Relaxed structures from a DFT study of W on Zr's site in HfZrO4 (P-1)

They can include metastable forms and reference structures, such as a clean host or a free molecule. Learned potentials proposed many of the starting structures, and made any amorphous part.

A periodic cell (Hf24O96WZr23, charge -2), relaxed in r2SCAN:
144
Lattice="4.2063 -10.4216 -5.2528 -4.2767 -10.3946 5.2606 -6.9153 -0.0147 -10.4522" pbc="T T T"
Zr -3.52 -10.654 -14.113
O -2.672 -9.008 -13.061
O -4.379 -11.356 -12.305
O -4.289 -6.101 -12.261
W -1.094 -10.216 -12.045
Hf -3.094 -7.637 -11.563
Hf -3.068 -12.733 -11.532
O -4.84 -13.881 -11.254
O -4.852 -8.696 -11.262
O -6.728 -16.894 -10.559
O -6.718 -11.7 -10.562
O -6.691 -6.501 -10.56
O -6.654 -1.296 -10.555
O -1.462 -11.767 -10.509
O -2.099 -9.111 -10.353
O -3.897 -12.128 -9.667
O -3.887 -6.953 -9.653
O -3.913 -17.374 -9.637
Hf -5.656 -18.431 -9.352
Hf -5.599 -13.229 -9.378
Hf -0.451 -8.087 -9.43
Hf -5.586 -8.048 -9.367
Hf -5.589 -2.851 -9.353
Zr -2.665 -10.643 -8.974
Zr -2.722 -15.851 -8.939
Zr -7.846 -15.846 -8.909
Zr -7.833 -10.644 -8.921
Zr -2.678 -5.46 -8.945
Zr -7.807 -5.441 -8.909
O 0.72 -9.559 -8.655
O -4.425 -9.55 -8.652
O -4.439 -14.731 -8.647
O -4.405 -4.349 -8.65
O -1.098 -6.588 -7.973
O -6.239 -16.949 -7.944
O -6.247 -11.773 -7.947
O -1.101 -11.783 -7.931
O -6.231 -6.589 -7.944
O -6.142 -1.452 -7.906
O -6.753 -14.257 -7.708
O -1.626 -14.27 -7.717
O -6.738 -9.073 -7.704
O -1.596 -9.081 -7.738
O -6.725 -3.884 -7.701
O -3.432 -16.471 -7.01
O -8.559 -11.294 -7.003
O -3.422 -11.3 -7.03
O 1.717 -11.298 -7.034
O -8.541 -6.104 -6.997
O -3.408 -6.108 -7.024
Zr -5.171 -15.392 -6.728
Zr -5.149 -10.206 -6.733
Zr -0.014 -10.204 -6.747
Zr -5.144 -4.994 -6.733
Hf -2.328 -18.037 -6.301
Hf -7.389 -12.798 -6.288
Hf -2.258 -12.802 -6.308
Hf -7.366 -7.611 -6.286
Hf -2.233 -7.611 -6.325
O 1.171 -8.669 -6.053
O -4.021 -19.072 -6.03
O -9.101 -13.891 -6.005
O -3.983 -13.867 -6.015
O -9.076 -8.688 -5.988
O -3.958 -8.686 -6.022
O -3.931 -3.508 -6.011
O -0.673 -6.499 -5.351
O -5.83 -16.888 -5.324
O -0.705 -16.903 -5.335
O -5.829 -11.691 -5.314
O -0.691 -11.698 -5.333
O -5.796 -6.501 -5.328
O -6.303 -14.335 -5.088
O -1.162 -14.339 -5.104
O -6.294 -9.141 -5.079
O -1.149 -9.141 -5.118
O -6.258 -3.947 -5.088
O -1.128 -3.943 -5.116
O -3.025 -17.358 -4.402
O 2.127 -12.16 -4.449
O -8.158 -12.146 -4.402
O -3.023 -12.144 -4.407
O -2.989 -6.963 -4.415
O 2.146 -6.953 -4.436
O -2.942 -1.782 -4.39
Hf -4.749 -13.217 -4.118
Hf 0.427 -13.222 -4.144
Hf -4.721 -8.031 -4.122
Hf 0.434 -8.042 -4.146
Hf -4.695 -2.823 -4.113
Zr -1.829 -15.841 -3.699
Zr -1.813 -10.637 -3.701
Zr -1.796 -5.438 -3.704
Zr -7.013 -10.622 -3.627
O 1.564 -9.571 -3.465
O 1.579 -14.751 -3.436
O -3.565 -14.732 -3.419
O -8.765 -9.544 -3.352
O -3.55 -9.54 -3.413
O -3.521 -4.362 -3.408
O -0.244 -16.973 -2.72
O -5.398 -11.753 -2.699
O -0.256 -11.778 -2.73
O -5.348 -6.565 -2.715
O -0.205 -6.574 -2.731
O -0.748 -19.462 -2.497
O -0.723 -14.263 -2.483
O -5.87 -14.247 -2.469
O -0.733 -9.056 -2.495
O -5.861 -9.05 -2.471
O -0.694 -3.854 -2.493
O -2.551 -16.482 -1.779
O -2.549 -11.287 -1.779
O -2.512 -6.092 -1.778
O -7.745 -11.272 -1.732
Zr -4.294 -15.392 -1.502
Zr 0.88 -15.366 -1.504
Zr -4.281 -10.182 -1.495
Zr 0.879 -10.195 -1.543
Zr -4.25 -4.994 -1.494
Zr 0.897 -4.995 -1.521
Hf -1.378 -18.001 -1.075
Hf -6.545 -12.762 -1.059
Hf -1.366 -12.799 -1.077
Hf -1.343 -7.599 -1.072
Hf -1.329 -2.385 -1.061
O -3.086 -13.875 -0.788
O -3.068 -8.672 -0.786
O -3.052 -3.47 -0.794
O -4.926 -11.687 -0.089
O -0.29 -19.534 0.092
O -0.27 -14.326 0.13
O -5.385 -9.131 0.148
O -0.262 -9.13 0.126
O -0.24 -3.933 0.12
O -2.124 -12.145 0.823
O -2.096 -6.945 0.827
Hf -3.848 -13.225 1.111
Hf -3.825 -8.009 1.111
Zr -6.054 -10.632 1.552
O -2.666 -14.731 1.817
O -2.648 -9.523 1.822
O -4.465 -11.758 2.533
Zr -3.377 -10.174 3.746

A periodic cell (Hf24O96WZr23, charge -1, atomic moments summing to 1 μB), relaxed in r2SCAN:
144
Lattice="4.2063 -10.4216 -5.2528 -4.2767 -10.3946 5.2606 -6.9153 -0.0147 -10.4522" pbc="T T T"
Zr -3.564 -10.656 -14.149
O -2.635 -9.047 -13.035
O -4.334 -11.315 -12.262
O -4.299 -6.1 -12.258
W -1.005 -10.179 -12.053
Hf -3.106 -7.63 -11.566
Hf -3.126 -12.788 -11.55
O -4.867 -13.889 -11.261
O -4.856 -8.689 -11.264
O -6.735 -16.902 -10.554
O -6.721 -11.7 -10.563
O -1.554 -11.701 -10.572
O -6.697 -6.497 -10.565
O -6.674 -1.296 -10.564
O -2.047 -9.165 -10.389
O -3.905 -12.159 -9.655
O -3.88 -6.969 -9.65
O -3.921 -17.378 -9.634
Hf -5.621 -13.233 -9.368
Hf -0.462 -8.06 -9.411
Hf -5.599 -8.038 -9.368
Hf -5.593 -2.831 -9.358
Hf -5.666 -18.436 -9.343
Zr -2.693 -10.646 -8.965
Zr -7.863 -15.842 -8.916
Zr -2.729 -15.848 -8.939
Zr -7.844 -10.64 -8.922
Zr -2.69 -5.451 -8.946
Zr -7.822 -5.44 -8.92
O -4.458 -14.746 -8.656
O -4.44 -9.551 -8.662
O 0.7 -9.555 -8.664
O -4.424 -4.349 -8.66
O -1.12 -11.778 -7.955
O -1.108 -6.577 -7.972
O -6.267 -16.956 -7.945
O -6.258 -11.772 -7.946
O -6.24 -6.575 -7.947
O -6.172 -1.392 -7.917
O -6.764 -14.259 -7.709
O -1.637 -14.263 -7.727
O -6.744 -9.065 -7.707
O -1.616 -9.069 -7.745
O -6.729 -3.864 -7.709
O -3.443 -16.474 -7.014
O -8.566 -11.289 -7.004
O -3.428 -11.293 -7.023
O 1.703 -11.294 -7.038
O -8.547 -6.093 -6.996
O -3.412 -6.094 -7.022
Zr -0.028 -10.197 -6.755
Zr -5.178 -15.393 -6.732
Zr -5.158 -10.199 -6.736
Zr -5.145 -4.992 -6.736
Hf -2.315 -18.029 -6.305
Hf -7.399 -12.797 -6.291
Hf -2.266 -12.803 -6.312
Hf -7.38 -7.607 -6.288
Hf -2.243 -7.605 -6.321
O 1.16 -8.67 -6.053
O -3.997 -19.084 -6.017
O -9.114 -13.878 -6.003
O -3.99 -13.868 -6.023
O -9.09 -8.688 -5.982
O -3.97 -8.676 -6.029
O -3.955 -3.479 -6.028
O -0.68 -6.49 -5.351
O -5.836 -16.894 -5.327
O -0.711 -16.896 -5.338
O -5.832 -11.692 -5.319
O -0.698 -11.694 -5.341
O -5.813 -6.492 -5.329
O -6.31 -14.337 -5.092
O -1.177 -14.34 -5.112
O -6.297 -9.136 -5.086
O -1.161 -9.139 -5.12
O -6.27 -3.93 -5.095
O -1.141 -3.935 -5.117
O -3.03 -17.36 -4.403
O 2.112 -12.165 -4.441
O -8.16 -12.139 -4.397
O -3.024 -12.149 -4.409
O -2.999 -6.952 -4.417
O 2.135 -6.953 -4.436
O -2.969 -1.761 -4.405
Hf -4.747 -13.222 -4.122
Hf 0.403 -13.229 -4.148
Hf -4.723 -8.022 -4.127
Hf 0.417 -8.034 -4.147
Hf -4.707 -2.807 -4.131
Zr -1.836 -15.837 -3.7
Zr -1.824 -10.635 -3.702
Zr -1.806 -5.43 -3.709
Zr -6.976 -10.627 -3.649
O 1.557 -9.562 -3.458
O 1.566 -14.751 -3.438
O -3.573 -14.736 -3.422
O -3.555 -9.536 -3.42
O -3.54 -4.338 -3.426
O -8.748 -9.553 -3.349
O -0.251 -16.971 -2.725
O -5.389 -11.756 -2.704
O -0.247 -11.774 -2.73
O -5.353 -6.56 -2.718
O -0.218 -6.566 -2.732
O -0.758 -19.458 -2.498
O -0.737 -14.258 -2.489
O -5.878 -14.246 -2.475
O -0.734 -9.053 -2.496
O -5.858 -9.047 -2.481
O -0.706 -3.852 -2.497
O -2.559 -16.48 -1.78
O -2.548 -11.284 -1.783
O -2.526 -6.08 -1.785
O -7.713 -11.245 -1.732
Zr -4.3 -15.384 -1.501
Zr 0.851 -15.385 -1.512
Zr -4.278 -10.18 -1.496
Zr 0.867 -10.186 -1.531
Zr -4.263 -4.984 -1.503
Zr 0.886 -4.985 -1.522
Hf -1.39 -17.998 -1.077
Hf -6.539 -12.764 -1.059
Hf -1.376 -12.796 -1.077
Hf -1.353 -7.592 -1.079
Hf -1.341 -2.387 -1.075
O -3.095 -13.871 -0.788
O -3.075 -8.664 -0.791
O -3.062 -3.465 -0.797
O -4.931 -11.681 -0.088
O -0.303 -19.532 0.1
O -0.28 -14.329 0.123
O -5.382 -9.124 0.145
O -0.266 -9.127 0.121
O -0.248 -3.928 0.121
O -2.127 -12.144 0.823
O -2.103 -6.939 0.82
Hf -3.853 -13.217 1.11
Hf -3.828 -8.008 1.109
Zr -6.062 -10.623 1.546
O -2.678 -14.729 1.817
O -2.655 -9.52 1.819
O -4.477 -11.753 2.528
Zr -3.384 -10.172 3.739

A periodic cell (Hf24O96WZr23, charge +1, atomic moments summing to 1 μB), relaxed in r2SCAN:
144
Lattice="4.2063 -10.4216 -5.2528 -4.2767 -10.3946 5.2606 -6.9153 -0.0147 -10.4522" pbc="T T T"
Zr -3.612 -10.664 -14.18
O -2.434 -9.118 -12.917
O -4.331 -11.309 -12.276
O -4.311 -6.095 -12.258
W -0.915 -10.173 -12.017
Hf -3.139 -12.791 -11.565
Hf -3.153 -7.603 -11.55
O -4.863 -13.882 -11.271
O -4.855 -8.691 -11.267
O -6.735 -16.908 -10.563
O -6.717 -11.702 -10.569
O -1.508 -11.651 -10.647
O -6.704 -6.499 -10.567
O -6.69 -1.295 -10.56
O -2.01 -9.187 -10.415
O -3.869 -12.166 -9.666
O -3.881 -6.974 -9.656
O -3.923 -17.383 -9.643
Hf -5.65 -18.42 -9.37
Hf -5.618 -13.236 -9.376
Hf -5.617 -8.034 -9.366
Hf -0.498 -8.038 -9.37
Hf -5.589 -2.819 -9.369
Zr -2.709 -10.645 -8.953
Zr -7.872 -15.839 -8.926
Zr -2.733 -15.846 -8.944
Zr -7.848 -10.642 -8.927
Zr -7.834 -5.433 -8.931
Zr -2.7 -5.439 -8.944
O -4.463 -14.757 -8.659
O -4.434 -9.547 -8.664
O 0.683 -9.542 -8.687
O -4.426 -4.339 -8.666
O -6.256 -11.778 -7.956
O -1.139 -11.781 -7.986
O -6.247 -6.565 -7.953
O -1.116 -6.58 -7.971
O -6.3 -17.001 -7.949
O -6.178 -1.311 -7.933
O -1.632 -9.06 -7.754
O -6.763 -14.268 -7.715
O -1.641 -14.277 -7.732
O -6.744 -9.059 -7.715
O -6.729 -3.824 -7.728
O -3.473 -16.532 -7.029
O -8.566 -11.292 -7.006
O -3.436 -11.296 -7.035
O 1.691 -11.297 -7.045
O -8.55 -6.089 -7.004
O -3.425 -6.087 -7.027
Zr -0.037 -10.2 -6.764
Zr -5.188 -15.402 -6.737
Zr -5.165 -10.199 -6.743
Zr -5.155 -4.986 -6.747
Hf -2.274 -18.011 -6.332
Hf -7.399 -12.805 -6.304
Hf -2.276 -12.813 -6.319
Hf -7.381 -7.599 -6.301
Hf -2.26 -7.6 -6.318
O -4.074 -19.154 -6.066
O 1.157 -8.683 -6.052
O -9.119 -13.872 -6.003
O -3.996 -13.89 -6.026
O -9.087 -8.695 -5.977
O -3.982 -8.675 -6.03
O -3.948 -3.486 -6.025
O -0.733 -16.91 -5.357
O -0.709 -11.699 -5.356
O -0.688 -6.489 -5.351
O -5.849 -16.908 -5.328
O -5.833 -11.691 -5.325
O -5.821 -6.482 -5.33
O -6.314 -14.341 -5.097
O -1.183 -14.347 -5.116
O -6.307 -9.144 -5.09
O -1.166 -9.138 -5.126
O -6.273 -3.91 -5.101
O -1.155 -3.922 -5.127
O -3.061 -17.385 -4.451
O -3.036 -12.156 -4.417
O 2.113 -12.155 -4.438
O -8.15 -12.134 -4.394
O -3.01 -6.952 -4.419
O 2.129 -6.948 -4.444
O -2.98 -1.75 -4.418
Hf 0.408 -8.024 -4.154
Hf -4.751 -13.23 -4.127
Hf 0.386 -13.23 -4.148
Hf -4.727 -8.025 -4.132
Hf -4.697 -2.821 -4.133
Zr -1.856 -15.849 -3.713
Zr -6.956 -10.63 -3.694
Zr -1.834 -10.636 -3.715
Zr -1.809 -5.431 -3.71
O -3.586 -14.75 -3.429
O 1.56 -14.741 -3.444
O -3.575 -9.545 -3.423
O 1.594 -9.524 -3.439
O -3.541 -4.331 -3.423
O -8.721 -9.551 -3.318
O -0.265 -16.971 -2.736
O -5.45 -11.756 -2.697
O -0.247 -11.765 -2.737
O -5.362 -6.573 -2.706
O -0.225 -6.564 -2.736
O -0.758 -19.467 -2.486
O -5.883 -14.252 -2.472
O -0.751 -14.264 -2.501
O -5.889 -9.061 -2.472
O -0.729 -9.058 -2.504
O -0.712 -3.851 -2.503
O -2.574 -16.499 -1.799
O -2.558 -11.288 -1.792
O -2.53 -6.08 -1.791
O -7.818 -11.284 -1.741
Zr -4.297 -15.387 -1.5
Zr 0.845 -15.385 -1.524
Zr -4.278 -10.183 -1.497
Zr 0.854 -10.188 -1.528
Zr -4.256 -4.979 -1.501
Zr 0.871 -4.982 -1.523
Hf -1.4 -18.002 -1.08
Hf -1.379 -12.799 -1.085
Hf -1.362 -7.594 -1.085
Hf -1.345 -2.392 -1.087
Hf -6.53 -12.799 -1.045
O -3.1 -13.873 -0.793
O -3.087 -8.666 -0.792
O -3.067 -3.46 -0.795
O -4.948 -11.679 -0.095
O -0.301 -19.527 0.147
O -0.276 -14.329 0.116
O -5.417 -9.119 0.136
O -0.267 -9.128 0.115
O -0.249 -3.921 0.114
O -2.129 -12.141 0.814
O -2.113 -6.939 0.815
Hf -3.85 -13.213 1.106
Hf -3.831 -8.013 1.11
Zr -6.068 -10.619 1.552
O -2.682 -14.726 1.815
O -2.661 -9.522 1.822
O -4.482 -11.753 2.526
Zr -3.381 -10.18 3.741

A periodic cell (Hf12O48WZr11, charge -2), relaxed in r2SCAN:
72
Lattice="-6.0065 5.1987 -5.2178 -6.0416 -5.2094 -5.2139 -3.3502 0.0228 10.493" pbc="T T T"
W -10.05 0.191 -7.121
O -8.39 -0.907 -6.714
Hf -7.296 -2.439 -6.279
Hf -7.365 2.806 -6.293
O -9.109 1.689 -6.083
O -10.873 -1.201 -5.363
O -6.281 -3.944 -5.131
O -6.249 1.269 -5.092
O -11.488 1.419 -4.944
O -8.092 3.432 -4.42
O -8.015 -1.846 -4.283
Hf -9.81 -2.786 -4.124
Hf -9.833 2.36 -4.129
Zr -12.017 -0.177 -3.719
Zr -6.95 -0.211 -3.669
O -8.666 0.857 -3.402
O -5.228 3.842 -2.764
O -10.458 -1.34 -2.722
O -5.329 -1.326 -2.695
O -5.893 -3.822 -2.516
O -5.805 1.39 -2.476
O -10.936 1.34 -2.415
O -2.497 -0.867 -1.787
O -7.597 4.33 -1.799
O -12.748 -0.843 -1.746
O -7.607 -0.842 -1.731
Zr -14.474 0.232 -1.484
Zr -4.23 0.239 -1.498
Zr -9.365 0.217 -1.422
Hf -6.395 2.88 -1.051
Hf -6.429 -2.416 -1.05
O -8.182 -3.463 -0.796
O -3.034 1.75 -0.81
O -8.141 1.761 -0.774
O -9.987 -1.331 -0.127
O -4.878 -1.24 -0.094
O -5.353 1.31 0.141
O -10.481 1.292 0.176
O -7.233 -1.699 0.844
O -7.18 3.486 0.825
O -12.317 -1.807 0.885
Hf -8.955 -2.779 1.112
Hf -8.925 2.376 1.105
Zr -6.017 -0.213 1.548
Zr -0.85 -0.208 1.528
O -13.107 0.873 1.556
O -7.797 -4.338 1.804
Zr -11.366 -0.209 1.847
O -2.647 0.834 1.775
O -7.742 0.898 1.836
O -4.44 -1.373 2.513
O -9.552 3.846 2.528
O -9.491 -1.378 2.578
O -10.095 -3.86 2.748
O -10.064 1.377 2.804
O -4.908 1.383 2.753
O -6.698 -0.817 3.492
Zr -8.483 0.231 3.739
Zr -3.332 0.238 3.713
Hf -5.573 -2.405 4.187
Hf -5.542 2.851 4.176
O -7.361 -3.354 4.365
O -7.284 1.769 4.436
O -3.995 -1.26 5.133
O -9.123 3.938 5.142
O -9.113 -1.232 5.187
O -4.471 1.272 5.355
O -6.314 -1.766 6.102
Hf -8.135 -2.7 6.335
Hf -8.016 2.38 6.34
Zr -5.117 -0.215 6.77
O -6.878 0.844 7.042

A periodic cell (Hf12O48WZr11, charge -2), relaxed in r2SCAN:
72
Lattice="-6.0065 5.1987 -5.2178 -6.0416 -5.2094 -5.2139 -3.3502 0.0228 10.493" pbc="T T T"
W -10.103 0.198 -7.252
O -8.52 -0.923 -6.944
Hf -7.476 2.724 -6.369
Hf -7.331 -2.435 -6.299
O -9.206 1.608 -5.994
O -10.937 -1.243 -5.335
O -6.312 -3.951 -5.132
O -6.276 1.216 -5.109
O -11.556 1.434 -4.88
O -8.12 3.413 -4.468
O -8.096 -1.779 -4.388
Hf -9.844 -2.789 -4.143
Hf -9.843 2.305 -4.111
Zr -6.921 -0.269 -3.689
Zr -12.039 -0.196 -3.713
O -8.636 0.853 -3.373
O -10.478 -1.365 -2.713
O -5.327 -1.361 -2.708
O -5.259 3.833 -2.72
O -5.83 1.373 -2.493
O -5.847 -3.865 -2.415
O -10.927 1.309 -2.397
O -7.627 4.282 -1.853
O -12.817 -0.938 -1.803
O -7.643 -0.916 -1.784
O -2.546 -0.894 -1.824
Zr -14.51 0.186 -1.464
Zr -4.253 0.233 -1.517
Zr -9.347 0.205 -1.442
Hf -6.441 -2.42 -1.034
Hf -6.42 2.861 -1.048
O -8.194 -3.492 -0.769
O -3.048 1.742 -0.814
O -8.128 1.707 -0.748
O -10.062 -1.299 -0.105
O -4.9 -1.253 -0.097
O -5.364 1.293 0.125
O -10.46 1.305 0.177
O -12.397 -1.739 0.799
O -7.299 -1.66 0.788
O -7.245 3.527 0.789
Hf -8.971 -2.793 1.118
Hf -8.908 2.365 1.131
Zr -6.019 -0.241 1.524
Zr -0.871 -0.247 1.475
Zr -11.327 -0.15 1.647
O -2.618 0.867 1.773
O -7.792 -4.288 1.879
O -7.687 0.923 1.858
O -12.409 1.62 2.143
O -9.585 -1.358 2.542
O -4.445 -1.382 2.508
O -9.615 3.828 2.505
O -4.913 1.342 2.746
O -10.095 -3.857 2.773
O -9.961 1.325 2.814
O -6.783 -0.975 3.368
Zr -8.471 0.176 3.748
Zr -3.323 0.223 3.697
Hf -5.559 -2.389 4.182
Hf -5.562 2.823 4.156
O -7.257 1.673 4.476
O -7.233 -3.581 4.572
O -3.993 -1.272 5.106
O -9.173 3.875 5.109
O -9.131 -1.314 5.162
O -4.476 1.281 5.359
O -6.398 -1.555 5.92
Hf -8.054 2.364 6.308
Hf -8.009 -2.868 6.403
Zr -5.151 -0.211 6.745
O -6.865 0.922 7.082

A periodic cell (Hf12O48WZr11, charge +2), relaxed in HSE06:
72
Lattice="-6.0065 5.1987 -5.2178 -6.0416 -5.2094 -5.2139 -3.3502 0.0228 10.493" pbc="T T T"
O -8.723 -0.828 -6.968
W -10.251 0.246 -6.716
Hf -7.365 -2.416 -6.273
O -9.138 1.591 -6.083
O -10.858 -1.133 -5.453
O -6.284 -3.917 -5.057
O -11.324 1.238 -5.134
O -6.263 1.27 -5.111
O -8.116 3.444 -4.462
O -8.11 -1.717 -4.419
Hf -9.802 -2.835 -4.096
Hf -9.843 2.408 -4.076
Zr -12.062 -0.204 -3.655
Zr -6.928 -0.208 -3.694
O -8.64 0.899 -3.406
O -5.375 -1.371 -2.712
O -10.487 -1.343 -2.74
O -5.261 3.933 -2.706
O -10.956 1.365 -2.472
O -5.801 1.366 -2.495
O -5.725 -3.938 -2.367
O -12.784 -0.875 -1.771
O -7.667 -0.868 -1.791
O -2.542 -0.927 -1.81
O -7.647 4.293 -1.837
Zr -14.487 0.234 -1.454
Zr -9.371 0.232 -1.503
Zr -4.23 0.22 -1.515
Hf -6.451 2.817 -1.094
Hf -6.497 -2.355 -1.043
O -8.172 1.741 -0.778
O -3.038 1.726 -0.79
O -8.179 -3.491 -0.744
O -10.032 -1.259 -0.088
O -4.907 -1.264 -0.091
O -5.345 1.311 0.14
O -10.492 1.274 0.16
O -7.223 -1.716 0.834
O -7.146 3.484 0.799
O -12.341 -1.705 0.862
Hf -8.956 -2.806 1.138
Hf -8.908 2.402 1.115
Zr -0.914 -0.257 1.512
Zr -11.155 -0.193 1.541
Zr -6.03 -0.196 1.559
O -2.574 0.907 1.839
O -7.747 -4.296 1.869
O -7.748 0.892 1.855
O -12.945 0.838 1.966
O -4.45 -1.333 2.524
O -9.551 3.86 2.55
O -9.699 -1.329 2.563
O -10.06 -3.856 2.806
O -10.083 1.348 2.77
O -4.902 1.344 2.768
O -6.782 -0.88 3.448
Zr -3.34 0.229 3.741
Zr -8.48 0.243 3.755
Hf -5.584 -2.37 4.177
Hf -10.651 2.838 4.159
Hf -5.558 2.824 4.162
O -7.283 -3.494 4.522
O -7.286 1.743 4.48
O -4.009 -1.256 5.146
O -9.134 -1.259 5.158
O -9.137 3.947 5.157
O -4.465 1.286 5.39
O -6.32 -1.732 6.082
Hf -8.049 -2.766 6.362
Hf -8.01 2.409 6.365
Zr -5.13 -0.208 6.796
O -6.846 0.886 7.086

A periodic cell (Hf12O48WZr11, charge +1, net moment 1 μB), relaxed in HSE06:
72
Lattice="-6.0065 5.1987 -5.2178 -6.0416 -5.2094 -5.2139 -3.3502 0.0228 10.493" pbc="T T T"
O -8.684 -0.895 -6.993
W -10.246 0.253 -6.741
Hf -7.379 -2.404 -6.288
Hf -7.325 2.807 -6.321
O -9.129 1.643 -6.042
O -10.844 -1.221 -5.385
O -6.272 -3.93 -5.075
O -11.34 1.23 -5.135
O -6.257 1.264 -5.103
O -8.1 -1.729 -4.411
O -8.106 3.453 -4.441
Hf -9.818 -2.821 -4.108
Hf -9.827 2.39 -4.095
Zr -12.043 -0.217 -3.67
Zr -6.923 -0.217 -3.693
O -8.629 0.89 -3.392
O -5.364 -1.362 -2.718
O -10.478 -1.343 -2.715
O -5.281 3.91 -2.706
O -10.944 1.355 -2.471
O -5.795 1.366 -2.486
O -5.758 -3.91 -2.426
O -12.785 -0.887 -1.778
O -7.656 -0.877 -1.789
O -2.538 -0.924 -1.819
O -7.644 4.3 -1.822
Zr -14.486 0.225 -1.462
Zr -9.356 0.23 -1.488
Zr -4.231 0.217 -1.507
Hf -6.481 -2.379 -1.054
Hf -6.43 2.837 -1.078
O -8.183 -3.487 -0.753
O -8.164 1.735 -0.771
O -3.025 1.693 -0.777
O -10.029 -1.262 -0.081
O -4.905 -1.273 -0.097
O -5.35 1.29 0.14
O -10.49 1.272 0.165
O -7.216 -1.725 0.831
O -7.161 3.489 0.808
O -12.349 -1.701 0.851
Hf -8.946 -2.814 1.133
Hf -8.905 2.397 1.112
Zr -6.027 -0.207 1.548
Zr -0.904 -0.236 1.52
Zr -11.154 -0.209 1.56
O -2.584 0.9 1.841
O -7.74 -4.304 1.862
O -7.743 0.89 1.856
O -12.91 0.868 1.958
O -4.453 -1.336 2.518
O -9.56 3.858 2.543
O -9.662 -1.332 2.554
O -10.056 -3.856 2.795
O -10.067 1.345 2.777
O -4.908 1.346 2.761
O -6.777 -0.887 3.443
Zr -3.338 0.228 3.733
Zr -8.472 0.237 3.758
Hf -5.579 -2.375 4.175
Hf -5.555 2.828 4.166
O -7.279 -3.499 4.512
O -7.279 1.734 4.478
O -4.007 -1.262 5.139
O -9.138 -1.261 5.154
O -9.134 3.942 5.156
O -4.464 1.281 5.384
O -6.323 -1.723 6.07
Hf -8.052 -2.781 6.361
Hf -8.017 2.407 6.362
Zr -5.13 -0.211 6.787
O -6.84 0.895 7.091

A periodic cell (Hf12O48WZr11, net moment 2 μB), relaxed in HSE06:
72
Lattice="-6.0065 5.1987 -5.2178 -6.0416 -5.2094 -5.2139 -3.3502 0.0228 10.493" pbc="T T T"
O -8.602 -0.872 -6.994
W -10.292 0.212 -6.759
Hf -7.383 -2.382 -6.297
Hf -7.37 2.795 -6.302
O -9.076 1.706 -6.014
O -10.896 -1.261 -5.315
O -6.276 -3.931 -5.098
O -11.37 1.234 -5.139
O -6.246 1.266 -5.095
O -8.096 -1.74 -4.395
O -8.097 3.464 -4.412
Hf -9.833 -2.809 -4.11
Hf -9.809 2.368 -4.135
Zr -12.041 -0.218 -3.673
Zr -6.923 -0.219 -3.691
O -8.626 0.881 -3.378
O -10.475 -1.342 -2.692
O -5.35 -1.345 -2.719
O -5.295 3.887 -2.698
O -5.843 -3.871 -2.482
O -10.945 1.346 -2.473
O -5.805 1.366 -2.481
O -12.792 -0.884 -1.776
O -7.65 -0.875 -1.782
O -2.522 -0.874 -1.807
O -7.644 4.315 -1.806
Zr -14.503 0.226 -1.467
Zr -9.357 0.23 -1.481
Zr -4.235 0.227 -1.505
Hf -6.467 -2.392 -1.07
Hf -6.436 2.842 -1.063
O -8.2 -3.475 -0.768
O -8.17 1.735 -0.764
O -3.045 1.725 -0.788
O -10.032 -1.258 -0.072
O -4.907 -1.27 -0.104
O -5.36 1.277 0.143
O -10.497 1.278 0.166
O -7.215 -1.728 0.831
O -7.191 3.493 0.823
O -12.354 -1.695 0.853
Hf -8.944 -2.809 1.126
Hf -8.917 2.398 1.122
Zr -6.025 -0.219 1.545
Zr -0.896 -0.21 1.526
Zr -11.167 -0.198 1.586
O -2.612 0.882 1.821
O -7.749 -4.306 1.854
O -12.892 0.906 1.947
O -7.739 0.891 1.854
O -9.626 -1.325 2.546
O -4.458 -1.342 2.511
O -9.569 3.87 2.535
O -10.063 -3.841 2.782
O -10.049 1.357 2.78
O -4.919 1.354 2.761
O -6.774 -0.882 3.447
Zr -3.344 0.228 3.722
Zr -8.471 0.243 3.758
Hf -5.58 -2.378 4.169
Hf -5.558 2.836 4.173
O -7.286 -3.492 4.499
O -7.278 1.74 4.478
O -4.013 -1.259 5.133
O -9.139 -1.253 5.156
O -9.131 3.952 5.166
O -4.47 1.284 5.379
O -6.328 -1.712 6.067
Hf -8.058 -2.793 6.366
Hf -8.029 2.415 6.365
Zr -5.137 -0.204 6.785
O -6.849 0.902 7.085
